Relaxed structures from a DFT study of Al on Hf's site paired with one Hf vacancy in HfAl (Cmcm)

They can include metastable forms and reference structures, such as a clean host or a free molecule. Learned potentials proposed many of the starting structures, and made any amorphous part.

A periodic cell (Al49Hf46), relaxed in r2SCAN:
95
Lattice="-9.7495 0 8.5434 -9.7495 0 -8.5434 0 -10.8201 -8.5434" pbc="T T T"
Al -7.97 -10.078 -13.867
Al -11.404 -10.033 -13.877
Hf -9.643 -9.077 -11.748
Hf -13.019 -9.028 -11.748
Al -6.513 -8.71 -11.749
Al -9.745 -6.22 -11.749
Hf -4.898 -7.117 -9.659
Al -9.59 -4.64 -9.651
Al -14.598 -10.079 -9.621
Al -7.969 -10.078 -9.63
Al -11.404 -10.033 -9.62
Al -5.027 -10.024 -9.628
Hf -14.613 -7.2 -9.628
Hf -8.115 -7.242 -9.564
Hf -11.358 -7.133 -9.609
Hf -9.764 -1.77 -9.625
Hf -16.252 -9.053 -7.557
Hf -9.726 -9.06 -7.519
Hf -3.274 -9.044 -7.517
Al -16.232 -6.173 -7.461
Al -13.018 -6.163 -7.47
Al -9.751 -6.163 -7.472
Al -6.482 -6.173 -7.494
Al -3.268 -6.163 -7.484
Hf -11.348 -3.648 -7.525
Al -11.389 -0.764 -7.468
Al -8.141 -0.769 -7.495
Hf -6.502 -9.054 -7.397
Hf -13.024 -9.044 -7.437
Hf -8.111 -3.655 -7.403
Hf -17.864 -7.242 -5.391
Hf -8.123 -7.154 -5.353
Hf -6.49 -1.845 -5.424
Al -11.352 -10.056 -5.337
Al -8.154 -10.054 -5.343
Al -4.848 -10.079 -5.332
Al -14.777 -10.024 -5.326
Hf -11.381 -7.196 -5.347
Hf -4.863 -7.2 -5.326
Hf -14.648 -7.116 -5.295
Hf -1.608 -7.133 -5.345
Al -12.962 -4.651 -5.327
Al -6.453 -4.685 -5.34
Al -9.784 -4.638 -5.338
Al -3.302 -4.62 -5.346
Hf -12.996 -1.783 -5.308
Hf -9.722 -1.724 -5.317
Al -16.419 -4.712 -5.239
Hf -13.086 -9.062 -3.205
Hf -6.493 -9.067 -3.205
Hf -9.739 -9.031 -3.205
Al -12.959 -6.172 -3.205
Al -9.759 -6.161 -3.206
Al -6.494 -6.19 -3.205
Al -3.255 -6.141 -3.205
Hf -14.67 -3.687 -3.205
Hf -8.109 -3.688 -3.205
Hf -1.578 -3.659 -3.205
Hf -11.355 -3.602 -3.205
Hf -4.897 -3.616 -3.205
Al -17.905 -3.341 -3.205
Al -14.647 -0.784 -3.205
Al -8.008 -0.798 -3.205
Al -11.371 -0.722 -3.205
Al -5 -0.737 -3.205
Al -16.418 -4.712 -1.171
Al -11.352 -10.056 -1.073
Al -8.154 -10.054 -1.068
Hf -11.381 -7.196 -1.063
Hf -8.124 -7.154 -1.058
Al -12.962 -4.651 -1.083
Al -6.453 -4.685 -1.071
Al -9.785 -4.638 -1.073
Al -3.303 -4.62 -1.065
Hf -16.259 -1.778 -1.067
Hf -12.996 -1.783 -1.102
Hf -9.722 -1.724 -1.093
Hf -3.273 -1.716 -1.11
Hf -6.49 -1.846 -0.987
Hf -14.669 -3.657 0.987
Hf -8.112 -3.655 0.992
Hf -9.727 -9.06 1.108
Al -9.752 -6.163 1.061
Hf -4.919 -3.657 1.145
Hf -11.348 -3.648 1.114
Al -14.597 -0.759 1.057
Al -11.389 -0.764 1.058
Al -8.14 -0.768 1.085
Al -4.848 -0.759 1.076
Al -9.59 -4.64 3.24
Hf -9.764 -1.77 3.214
Hf -6.509 -1.778 3.2
Hf -13.022 -1.716 3.243
Al -11.355 -0.753 5.338
Al -8.13 -0.692 5.338

A periodic cell (Al49Hf46), relaxed in r2SCAN:
95
Lattice="-9.7495 0 8.5434 -9.7495 0 -8.5434 0 -10.8201 -8.5434" pbc="T T T"
Al -11.423 -10.06 -13.873
Al -7.928 -10.134 -13.787
Hf -9.695 -9.111 -11.755
Hf -13.007 -9.009 -11.751
Al -9.71 -6.194 -11.752
Al -6.461 -8.747 -11.748
Al -7.949 -10.132 -9.719
Al -5.054 -10.045 -9.651
Al -14.586 -10.068 -9.622
Al -11.413 -10.059 -9.62
Hf -14.618 -7.174 -9.612
Hf -11.356 -7.184 -9.641
Hf -8.111 -7.206 -9.615
Hf -4.866 -7.167 -9.621
Al -9.744 -4.659 -9.614
Hf -9.726 -1.776 -9.578
Hf -9.701 -9.056 -7.553
Hf -16.263 -9.001 -7.598
Hf -3.28 -9.056 -7.531
Al -16.252 -6.159 -7.473
Al -12.968 -6.19 -7.487
Al -9.751 -6.169 -7.476
Al -6.495 -6.182 -7.488
Al -3.237 -6.169 -7.467
Hf -11.347 -3.628 -7.455
Hf -8.115 -3.636 -7.469
Al -11.391 -0.757 -7.471
Hf -13.048 -9.103 -7.418
Hf -6.51 -9.073 -7.393
Al -7.974 -0.766 -7.445
Al -16.259 -4.627 -5.352
Hf -12.984 -1.802 -5.356
Al -11.308 -10.056 -5.348
Al -8.177 -10.064 -5.338
Al -4.828 -10.065 -5.338
Al -14.803 -10.015 -5.327
Hf -17.85 -7.209 -5.343
Hf -14.623 -7.15 -5.347
Hf -11.37 -7.173 -5.33
Hf -8.127 -7.186 -5.342
Hf -4.87 -7.185 -5.339
Hf -1.616 -7.18 -5.319
Al -12.993 -4.667 -5.342
Al -6.51 -4.714 -5.335
Al -9.707 -4.628 -5.336
Al -3.263 -4.625 -5.332
Al -6.489 -2.02 -5.28
Hf -9.707 -1.71 -5.314
Hf -13.066 -9.115 -3.227
Hf -6.499 -9.101 -3.204
Hf -9.749 -9.011 -3.211
Al -12.995 -6.187 -3.208
Al -6.503 -6.191 -3.199
Al -16.257 -6.096 -3.208
Al -9.739 -6.143 -3.2
Al -3.261 -6.141 -3.202
Hf -17.884 -3.628 -3.21
Hf -14.622 -3.645 -3.212
Hf -11.338 -3.622 -3.219
Hf -8.117 -3.631 -3.175
Hf -4.904 -3.64 -3.195
Hf -1.605 -3.646 -3.218
Al -14.569 -0.762 -3.215
Al -11.422 -0.761 -3.199
Al -4.943 -0.799 -3.224
Hf -16.25 -1.738 -1.151
Al -11.317 -10.056 -1.067
Al -8.172 -10.068 -1.082
Hf -11.386 -7.187 -1.079
Hf -8.126 -7.176 -1.071
Al -6.502 -4.675 -1.069
Al -16.252 -4.631 -1.057
Al -12.983 -4.649 -1.074
Al -9.769 -4.64 -1.053
Al -3.22 -4.629 -1.063
Hf -9.719 -1.728 -1.111
Hf -3.282 -1.72 -1.103
Hf -13.027 -1.774 -1.009
Hf -6.505 -1.841 -0.979
Al -9.759 -6.2 1.066
Hf -4.872 -3.651 1.064
Hf -14.63 -3.637 1.081
Hf -11.386 -3.632 1.087
Hf -8.126 -3.639 1.058
Al -14.791 -0.768 1.094
Al -11.325 -0.754 1.063
Al -4.861 -0.756 1.072
Al -8.149 -0.748 1.064
Hf -9.678 -9.117 1.153
Al -9.729 -4.68 3.195
Hf -9.745 -1.807 3.204
Hf -13.053 -1.693 3.191
Hf -6.506 -1.723 3.203
Al -11.339 -0.758 5.333
Al -8.172 -0.753 5.33

A periodic cell (Al49Hf46), relaxed in r2SCAN:
95
Lattice="-9.7495 0 8.5434 -9.7495 0 -8.5434 0 -10.8201 -8.5434" pbc="T T T"
Al -11.421 -10.073 -13.884
Al -7.923 -10.044 -13.855
Hf -9.679 -9.094 -11.78
Hf -12.994 -9.028 -11.746
Al -6.537 -8.827 -11.668
Al -9.776 -6.194 -11.75
Hf -14.609 -7.179 -9.67
Hf -8.107 -7.171 -9.663
Al -14.578 -10.063 -9.626
Al -11.367 -10.053 -9.631
Al -8.022 -10.053 -9.616
Al -5.028 -10.045 -9.622
Hf -11.382 -7.169 -9.579
Hf -4.873 -7.172 -9.56
Al -9.752 -4.667 -9.618
Hf -9.756 -1.808 -9.626
Hf -16.276 -9.093 -7.606
Hf -13.002 -9.059 -7.487
Hf -9.742 -9.055 -7.488
Hf -3.265 -9.062 -7.526
Al -9.711 -6.176 -7.476
Al -6.532 -6.179 -7.484
Al -3.203 -6.17 -7.47
Hf -11.383 -3.678 -7.457
Hf -8.126 -3.632 -7.483
Al -11.364 -0.781 -7.476
Al -8.144 -0.754 -7.486
Hf -6.507 -9.059 -7.394
Al -16.051 -6.235 -7.403
Al -13.132 -6.192 -7.429
Al -16.167 -4.652 -5.351
Hf -6.5 -1.847 -5.419
Al -8.15 -10.083 -5.329
Al -14.773 -9.968 -5.32
Al -11.396 -10.029 -5.338
Al -4.835 -10.045 -5.331
Hf -17.879 -7.168 -5.346
Hf -11.35 -7.156 -5.327
Hf -8.127 -7.2 -5.34
Hf -4.87 -7.159 -5.342
Hf -1.617 -7.203 -5.327
Al -13.059 -4.652 -5.342
Al -6.505 -4.682 -5.344
Al -9.727 -4.633 -5.34
Al -3.248 -4.627 -5.343
Hf -13.004 -1.776 -5.337
Hf -9.708 -1.712 -5.307
Al -13.174 -6.21 -3.274
Al -16.081 -6.141 -3.25
Hf -13.041 -9.098 -3.157
Hf -6.504 -9.087 -3.196
Hf -9.761 -9.021 -3.234
Al -9.695 -6.155 -3.197
Al -6.529 -6.192 -3.205
Al -3.218 -6.146 -3.21
Hf -17.858 -3.689 -3.229
Hf -11.388 -3.68 -3.224
Hf -4.89 -3.666 -3.195
Hf -14.618 -3.582 -3.159
Hf -8.108 -3.646 -3.199
Hf -1.62 -3.618 -3.214
Al -11.393 -0.769 -3.208
Al -8.006 -0.776 -3.2
Al -5.021 -0.751 -3.22
Al -14.613 -0.742 -3.205
Al -11.299 -10.054 -1.053
Al -8.212 -10.072 -1.095
Hf -11.406 -7.174 -1.141
Al -16.258 -4.653 -1.075
Al -12.987 -4.672 -1.081
Al -9.753 -4.635 -1.065
Al -3.231 -4.638 -1.065
Hf -12.993 -1.777 -1.071
Hf -16.246 -1.731 -1.053
Hf -9.724 -1.733 -1.093
Hf -3.285 -1.694 -1.115
Hf -8.111 -7.178 -1.02
Al -6.498 -4.703 -1.049
Hf -6.505 -1.846 -0.996
Hf -4.861 -3.584 1.02
Hf -9.709 -9.057 1.147
Al -9.809 -6.179 1.054
Hf -14.625 -3.66 1.052
Hf -8.106 -3.688 1.089
Hf -11.373 -3.616 1.072
Al -8.142 -0.775 1.082
Al -14.605 -0.742 1.071
Al -11.385 -0.746 1.071
Al -4.864 -0.733 1.074
Al -9.763 -4.67 3.2
Hf -9.77 -1.782 3.207
Hf -13.034 -1.713 3.242
Hf -6.483 -1.748 3.194
Al -8.134 -0.788 5.333
Al -11.349 -0.736 5.337

A periodic cell (Al49Hf46), relaxed in r2SCAN:
95
Lattice="-9.7495 0 8.5434 -9.7495 0 -8.5434 0 -10.8201 -8.5434" pbc="T T T"
Al -11.376 -10.048 -13.887
Al -7.95 -10.045 -13.854
Hf -13.04 -9.032 -11.818
Hf -9.665 -9.09 -11.72
Al -6.498 -8.731 -11.721
Al -9.712 -6.181 -11.736
Hf -11.374 -7.179 -9.652
Al -14.53 -10.076 -9.614
Al -11.435 -10.034 -9.614
Al -7.909 -10.043 -9.62
Al -5.088 -10.043 -9.62
Hf -14.619 -7.192 -9.612
Hf -8.117 -7.144 -9.564
Hf -4.88 -7.144 -9.565
Al -9.752 -4.667 -9.601
Hf -9.769 -1.804 -9.602
Hf -16.248 -9.089 -7.595
Hf -9.65 -9.069 -7.509
Hf -3.346 -9.07 -7.509
Al -6.498 -8.706 -7.487
Al -16.248 -6.208 -7.47
Al -12.99 -6.163 -7.481
Al -9.825 -6.185 -7.47
Al -3.172 -6.185 -7.47
Hf -8.139 -3.653 -7.484
Hf -11.398 -3.614 -7.477
Al -8.139 -0.76 -7.48
Al -11.363 -0.735 -7.477
Hf -13.047 -9.045 -7.413
Al -7.96 -10.037 -5.372
Al -5.037 -10.037 -5.372
Hf -8.124 -7.164 -5.391
Hf -4.873 -7.165 -5.391
Al -6.499 -4.752 -5.41
Al -9.751 -4.64 -5.356
Al -3.245 -4.64 -5.356
Hf -6.498 -1.871 -5.415
Hf -13.029 -1.731 -5.365
Al -14.797 -10.045 -5.31
Al -11.371 -10.048 -5.344
Hf -17.861 -7.18 -5.327
Hf -14.635 -7.18 -5.327
Hf -11.393 -7.181 -5.301
Hf -1.604 -7.18 -5.3
Al -16.248 -4.676 -5.342
Al -13.01 -4.641 -5.333
Hf -9.729 -1.729 -5.325
Hf -9.706 -9.032 -3.275
Hf -13.082 -9.09 -3.177
Al -13.034 -6.181 -3.193
Al -9.722 -6.154 -3.216
Al -6.499 -6.214 -3.237
Al -3.276 -6.154 -3.216
Al -16.248 -6.096 -3.167
Hf -8.097 -3.662 -3.226
Hf -4.9 -3.662 -3.226
Hf -17.867 -3.635 -3.191
Hf -14.629 -3.635 -3.19
Hf -11.373 -3.642 -3.207
Hf -1.624 -3.642 -3.207
Al -14.601 -0.754 -3.197
Al -11.404 -0.751 -3.209
Al -8.014 -0.776 -3.217
Al -4.982 -0.776 -3.217
Hf -6.498 -9.091 -3.097
Al -8.217 -10.076 -1.071
Al -11.311 -10.034 -1.071
Hf -11.372 -7.18 -1.108
Hf -8.127 -7.192 -1.069
Al -12.994 -4.667 -1.058
Al -6.498 -4.716 -1.076
Al -9.733 -4.62 -1.076
Al -3.264 -4.62 -1.077
Hf -6.498 -1.91 -1.083
Hf -12.978 -1.804 -1.059
Hf -16.248 -1.736 -1.064
Hf -9.699 -1.676 -1.078
Hf -3.297 -1.676 -1.078
Al -16.248 -4.681 -1.006
Hf -9.7 -9.045 1.131
Al -9.757 -6.163 1.063
Hf -14.607 -3.653 1.059
Hf -8.107 -3.656 1.07
Hf -4.889 -3.656 1.07
Hf -11.349 -3.614 1.066
Al -14.607 -0.76 1.063
Al -8.019 -0.764 1.065
Al -4.978 -0.764 1.065
Al -11.383 -0.735 1.067
Al -9.737 -4.641 3.21
Hf -13.017 -1.729 3.218
Hf -9.717 -1.731 3.179
Hf -6.498 -1.832 3.274
Al -11.342 -0.751 5.335
Al -8.145 -0.754 5.346

A periodic cell (Al49Hf46), relaxed in r2SCAN:
95
Lattice="-9.7495 0 8.5434 -9.7495 0 -8.5434 0 -10.8201 -8.5434" pbc="T T T"
Al -11.415 -10.055 -13.882
Al -7.984 -10.045 -13.875
Hf -9.677 -9.119 -11.761
Al -6.498 -8.777 -11.773
Al -9.734 -6.2 -11.759
Hf -13.004 -9.016 -11.746
Al -14.586 -10.079 -9.606
Al -11.406 -10.061 -9.615
Al -7.963 -10.059 -9.649
Al -5.032 -10.058 -9.648
Hf -14.62 -7.168 -9.619
Hf -11.357 -7.198 -9.63
Hf -8.119 -7.17 -9.617
Hf -4.877 -7.169 -9.617
Al -9.795 -4.663 -9.632
Hf -9.733 -1.778 -9.56
Hf -16.248 -9.006 -7.586
Hf -9.718 -9.048 -7.523
Hf -3.278 -9.048 -7.522
Al -16.247 -6.161 -7.475
Al -12.972 -6.191 -7.483
Al -9.753 -6.169 -7.473
Al -6.498 -6.17 -7.473
Al -3.242 -6.169 -7.473
Hf -8.141 -3.668 -7.537
Al -11.424 -0.76 -7.479
Hf -13.03 -9.095 -7.43
Hf -6.498 -9.071 -7.39
Hf -11.352 -3.634 -7.442
Al -7.955 -0.793 -7.417
Hf -17.859 -7.174 -5.353
Hf -14.636 -7.174 -5.353
Al -11.33 -10.055 -5.338
Al -8.166 -10.068 -5.331
Al -4.83 -10.068 -5.331
Al -14.762 -10.044 -5.332
Hf -11.365 -7.171 -5.33
Hf -8.126 -7.186 -5.34
Hf -4.87 -7.186 -5.34
Hf -1.631 -7.171 -5.33
Al -13.01 -4.676 -5.344
Al -16.248 -4.625 -5.349
Al -9.686 -4.623 -5.341
Al -6.498 -4.595 -5.343
Al -3.311 -4.623 -5.34
Hf -12.994 -1.804 -5.336
Hf -9.753 -1.714 -5.322
Al -7.929 -0.811 -3.251
Al -5.065 -0.809 -3.251
Hf -13.069 -9.119 -3.217
Hf -6.498 -9.094 -3.197
Hf -9.742 -9.016 -3.203
Al -13.011 -6.2 -3.216
Al -6.498 -6.176 -3.218
Al -16.247 -6.104 -3.218
Al -9.742 -6.148 -3.205
Al -3.254 -6.148 -3.205
Hf -17.886 -3.644 -3.202
Hf -14.609 -3.645 -3.202
Hf -11.361 -3.639 -3.24
Hf -1.635 -3.64 -3.24
Al -14.583 -0.762 -3.203
Al -11.435 -0.755 -3.2
Hf -8.128 -3.668 -3.147
Hf -4.869 -3.667 -3.147
Al -11.34 -10.061 -1.071
Al -8.16 -10.078 -1.063
Hf -11.389 -7.199 -1.087
Hf -8.126 -7.168 -1.076
Al -16.248 -4.65 -1.076
Al -12.95 -4.663 -1.088
Al -6.498 -4.677 -1.058
Al -9.802 -4.635 -1.052
Al -3.195 -4.634 -1.053
Hf -16.248 -1.754 -1.12
Hf -9.707 -1.716 -1.135
Hf -3.288 -1.716 -1.134
Hf -13.012 -1.778 -1.017
Hf -6.498 -1.834 -0.971
Hf -14.604 -3.669 1.006
Hf -9.715 -9.095 1.114
Al -9.773 -6.191 1.06
Hf -8.132 -3.653 1.063
Hf -4.864 -3.652 1.064
Hf -11.394 -3.634 1.102
Al -14.792 -0.794 1.127
Al -11.321 -0.76 1.064
Al -8.159 -0.756 1.072
Al -4.836 -0.756 1.072
Al -9.735 -4.676 3.199
Hf -9.752 -1.804 3.208
Hf -12.992 -1.714 3.221
Hf -6.498 -1.727 3.199
Al -11.31 -0.755 5.343
Al -8.163 -0.762 5.34

A periodic cell (Al49Hf46), relaxed in r2SCAN:
95
Lattice="-9.7495 0 8.5434 -9.7495 0 -8.5434 0 -10.8201 -8.5434" pbc="T T T"
Al -11.356 -10.055 -13.878
Al -7.964 -10.043 -13.851
Hf -13.028 -9.038 -11.815
Al -9.78 -6.185 -11.758
Hf -9.672 -9.097 -11.714
Al -6.498 -8.755 -11.712
Hf -8.145 -7.157 -9.652
Hf -4.852 -7.156 -9.653
Al -14.54 -10.072 -9.623
Al -11.448 -10.042 -9.62
Al -7.911 -10.032 -9.572
Al -5.087 -10.031 -9.571
Hf -14.608 -7.187 -9.62
Hf -11.362 -7.181 -9.593
Al -9.751 -4.669 -9.611
Hf -9.754 -1.804 -9.623
Hf -16.248 -9.094 -7.587
Hf -9.76 -9.074 -7.502
Hf -3.237 -9.074 -7.502
Al -16.248 -6.215 -7.468
Al -13.01 -6.16 -7.478
Al -9.714 -6.187 -7.47
Al -6.498 -6.238 -7.489
Al -3.283 -6.187 -7.47
Hf -11.366 -3.642 -7.475
Hf -8.124 -3.643 -7.48
Al -11.345 -0.757 -7.476
Al -8.145 -0.756 -7.482
Hf -13.031 -9.045 -7.421
Al -7.958 -10.023 -5.409
Al -5.038 -10.024 -5.409
Hf -11.37 -7.18 -5.358
Hf -1.627 -7.18 -5.357
Al -6.499 -4.698 -5.354
Hf -6.499 -1.839 -5.405
Hf -13.011 -1.741 -5.359
Al -11.391 -10.055 -5.335
Al -14.783 -10.043 -5.308
Hf -17.872 -7.179 -5.315
Hf -14.624 -7.179 -5.315
Hf -8.15 -7.163 -5.298
Hf -4.847 -7.163 -5.298
Al -16.248 -4.671 -5.345
Al -12.993 -4.642 -5.341
Al -9.748 -4.639 -5.342
Al -3.249 -4.639 -5.342
Hf -9.714 -1.73 -5.306
Hf -9.719 -9.038 -3.272
Hf -13.075 -9.097 -3.17
Al -12.966 -6.185 -3.215
Al -9.787 -6.154 -3.19
Al -6.498 -6.201 -3.202
Al -3.211 -6.154 -3.19
Al -16.248 -6.099 -3.195
Hf -8.108 -3.67 -3.211
Hf -4.89 -3.669 -3.211
Hf -17.876 -3.647 -3.199
Hf -14.62 -3.647 -3.199
Hf -11.371 -3.623 -3.205
Hf -1.626 -3.623 -3.205
Al -8.002 -0.762 -3.19
Al -4.996 -0.761 -3.19
Al -14.611 -0.749 -3.224
Al -11.403 -0.745 -3.208
Hf -6.499 -9.083 -3.133
Al -8.207 -10.072 -1.08
Al -11.299 -10.042 -1.077
Hf -8.138 -7.186 -1.077
Al -12.995 -4.669 -1.068
Al -6.498 -4.708 -1.064
Al -9.749 -4.62 -1.063
Al -3.248 -4.619 -1.063
Hf -12.992 -1.804 -1.079
Hf -16.248 -1.723 -1.07
Hf -9.715 -1.687 -1.082
Hf -3.282 -1.687 -1.083
Hf -11.385 -7.181 -1.05
Al -16.248 -4.641 -1.05
Hf -6.499 -1.893 -1.045
Hf -9.716 -9.045 1.123
Al -9.737 -6.16 1.066
Hf -8.108 -3.654 1.073
Hf -4.889 -3.653 1.073
Hf -14.623 -3.644 1.063
Hf -11.381 -3.642 1.068
Al -14.602 -0.756 1.061
Al -11.402 -0.757 1.067
Al -8.065 -0.76 1.068
Al -4.933 -0.76 1.068
Al -9.753 -4.642 3.203
Hf -6.498 -1.817 3.233
Hf -13.033 -1.73 3.238
Hf -9.735 -1.74 3.184
Al -11.344 -0.745 5.335
Al -8.136 -0.748 5.319

A periodic cell (Al49Hf46), relaxed in r2SCAN:
95
Lattice="-9.7495 0 8.5434 -9.7495 0 -8.5434 0 -10.8201 -8.5434" pbc="T T T"
Al -11.438 -10.053 -13.887
Al -7.944 -10.058 -13.876
Hf -9.676 -9.088 -11.82
Al -6.49 -8.764 -11.756
Al -9.718 -6.192 -11.752
Hf -12.962 -9.037 -11.678
Hf -8.102 -7.188 -9.653
Hf -11.389 -7.149 -9.675
Al -14.633 -10.068 -9.629
Al -8.108 -10.028 -9.589
Al -5.034 -10.041 -9.64
Hf -14.599 -7.187 -9.584
Hf -4.9 -7.173 -9.585
Al -9.741 -4.676 -9.602
Hf -9.758 -1.776 -9.632
Al -11.171 -10.005 -9.542
Hf -16.248 -9.048 -7.563
Hf -13.034 -9.072 -7.454
Hf -3.28 -9.047 -7.539
Al -16.26 -6.17 -7.472
Al -12.936 -6.19 -7.479
Al -9.758 -6.235 -7.465
Al -6.56 -6.199 -7.477
Al -3.226 -6.162 -7.468
Hf -11.372 -3.635 -7.48
Hf -8.129 -3.642 -7.474
Al -11.377 -0.763 -7.477
Al -8.139 -0.76 -7.49
Hf -6.481 -9.07 -7.372
Al -11.229 -10.027 -5.384
Al -8.331 -10.027 -5.389
Hf -14.616 -7.177 -5.364
Hf -4.883 -7.188 -5.368
Al -16.244 -4.621 -5.352
Hf -6.493 -1.851 -5.422
Al -4.775 -10.057 -5.32
Al -14.788 -10.047 -5.329
Hf -17.856 -7.182 -5.339
Hf -11.405 -7.17 -5.273
Hf -8.113 -7.163 -5.278
Hf -1.621 -7.179 -5.319
Al -12.994 -4.668 -5.338
Al -6.5 -4.688 -5.343
Al -9.757 -4.647 -5.35
Al -3.254 -4.62 -5.345
Hf -12.988 -1.801 -5.332
Hf -9.718 -1.706 -5.301
Hf -6.515 -9.087 -3.252
Hf -13.062 -9.093 -3.226
Hf -9.755 -9.031 -3.158
Al -13.057 -6.181 -3.187
Al -9.758 -6.159 -3.196
Al -6.449 -6.191 -3.187
Al -3.299 -6.154 -3.221
Al -16.219 -6.101 -3.22
Hf -8.114 -3.674 -3.212
Hf -1.62 -3.661 -3.197
Hf -17.878 -3.644 -3.203
Hf -14.623 -3.626 -3.2
Hf -11.372 -3.645 -3.207
Hf -4.889 -3.634 -3.205
Al -14.614 -0.763 -3.207
Al -7.977 -0.767 -3.202
Al -4.994 -0.77 -3.207
Al -11.391 -0.731 -3.192
Hf -9.712 -1.79 -1.153
Al -11.368 -10.064 -1.071
Al -8.136 -10.07 -1.081
Hf -11.395 -7.181 -1.08
Hf -8.123 -7.178 -1.078
Al -16.265 -4.653 -1.06
Al -9.752 -4.659 -1.067
Al -6.493 -4.668 -1.061
Al -13.001 -4.643 -1.064
Al -3.25 -4.638 -1.067
Hf -16.25 -1.764 -1.063
Hf -12.97 -1.744 -1.063
Hf -3.284 -1.73 -1.095
Hf -6.519 -1.816 -0.966
Hf -9.728 -9.082 1.102
Al -9.76 -6.195 1.062
Hf -14.637 -3.659 1.059
Hf -8.137 -3.652 1.072
Hf -11.361 -3.641 1.068
Hf -4.865 -3.648 1.071
Al -14.618 -0.757 1.05
Al -11.305 -0.76 1.066
Al -8.231 -0.751 1.075
Al -4.845 -0.749 1.077
Al -9.748 -4.684 3.204
Hf -13.013 -1.692 3.21
Hf -6.52 -1.702 3.168
Hf -9.762 -1.84 3.257
Al -11.369 -0.744 5.331
Al -8.128 -0.75 5.324

A periodic cell (Al49Hf46), relaxed in r2SCAN:
95
Lattice="-9.7495 0 8.5434 -9.7495 0 -8.5434 0 -10.8201 -8.5434" pbc="T T T"
Al -11.353 -10.058 -13.873
Al -7.966 -10.04 -13.848
Hf -13.038 -9.049 -11.82
Hf -9.653 -9.092 -11.695
Al -6.518 -8.762 -11.71
Al -9.752 -6.187 -11.747
Al -14.528 -10.075 -9.619
Al -5.095 -10.055 -9.585
Al -11.438 -10.038 -9.603
Hf -14.612 -7.196 -9.62
Hf -11.37 -7.178 -9.603
Hf -8.12 -7.192 -9.604
Hf -4.872 -7.164 -9.604
Al -9.745 -4.673 -9.615
Hf -9.764 -1.807 -9.604
Al -7.893 -10.109 -9.539
Hf -16.25 -9.102 -7.596
Hf -9.685 -9.108 -7.506
Hf -3.303 -9.074 -7.503
Al -6.46 -8.735 -7.485
Al -16.247 -6.221 -7.468
Al -13.012 -6.154 -7.478
Al -9.745 -6.192 -7.471
Al -3.226 -6.173 -7.474
Al -6.51 -6.097 -7.494
Hf -11.362 -3.639 -7.473
Hf -8.134 -3.63 -7.482
Al -11.38 -0.754 -7.478
Al -8.144 -0.75 -7.481
Hf -13.056 -9.029 -7.411
Al -7.942 -10.111 -5.449
Al -11.376 -10.05 -5.354
Al -5.044 -10.036 -5.391
Hf -8.116 -7.214 -5.365
Hf -4.866 -7.164 -5.364
Hf -6.506 -1.83 -5.405
Al -14.801 -10.044 -5.305
Hf -17.875 -7.177 -5.322
Hf -14.63 -7.186 -5.315
Hf -11.377 -7.177 -5.348
Hf -1.623 -7.186 -5.338
Al -16.255 -4.684 -5.34
Al -6.517 -4.676 -5.332
Al -12.995 -4.648 -5.338
Al -9.733 -4.645 -5.338
Al -3.238 -4.632 -5.344
Hf -12.994 -1.744 -5.297
Hf -9.724 -1.734 -5.33
Hf -9.69 -9.04 -3.295
Hf -13.085 -9.114 -3.169
Al -12.996 -6.197 -3.207
Al -9.747 -6.163 -3.209
Al -6.5 -6.213 -3.217
Al -3.243 -6.162 -3.203
Al -16.253 -6.104 -3.181
Hf -4.891 -3.656 -3.207
Hf -17.881 -3.631 -3.218
Hf -14.623 -3.634 -3.21
Hf -11.368 -3.633 -3.205
Hf -8.108 -3.649 -3.187
Hf -1.626 -3.627 -3.202
Al -8.037 -0.774 -3.188
Al -5.033 -0.769 -3.198
Al -14.639 -0.748 -3.213
Al -11.35 -0.744 -3.184
Hf -6.511 -9.094 -3.094
Al -8.23 -10.075 -1.076
Al -11.292 -10.042 -1.083
Hf -11.38 -7.184 -1.075
Hf -8.136 -7.19 -1.074
Al -12.993 -4.667 -1.071
Al -6.497 -4.712 -1.069
Al -16.259 -4.609 -1.074
Al -9.746 -4.631 -1.071
Al -3.255 -4.622 -1.064
Hf -12.997 -1.808 -1.104
Hf -16.254 -1.704 -1.071
Hf -3.27 -1.684 -1.145
Hf -6.514 -1.896 -1.016
Hf -9.705 -1.688 -1.021
Hf -9.716 -9.046 1.129
Al -9.753 -6.166 1.063
Hf -8.107 -3.681 1.07
Hf -4.914 -3.655 1.079
Hf -14.628 -3.649 1.065
Hf -11.353 -3.616 1.059
Al -14.592 -0.762 1.063
Al -4.796 -0.812 1.076
Al -11.462 -0.745 1.067
Hf -9.704 -1.723 3.113
Al -9.756 -4.643 3.205
Hf -6.498 -1.832 3.226
Hf -13.042 -1.725 3.267
Al -8.148 -0.755 5.314
Al -11.288 -0.745 5.308
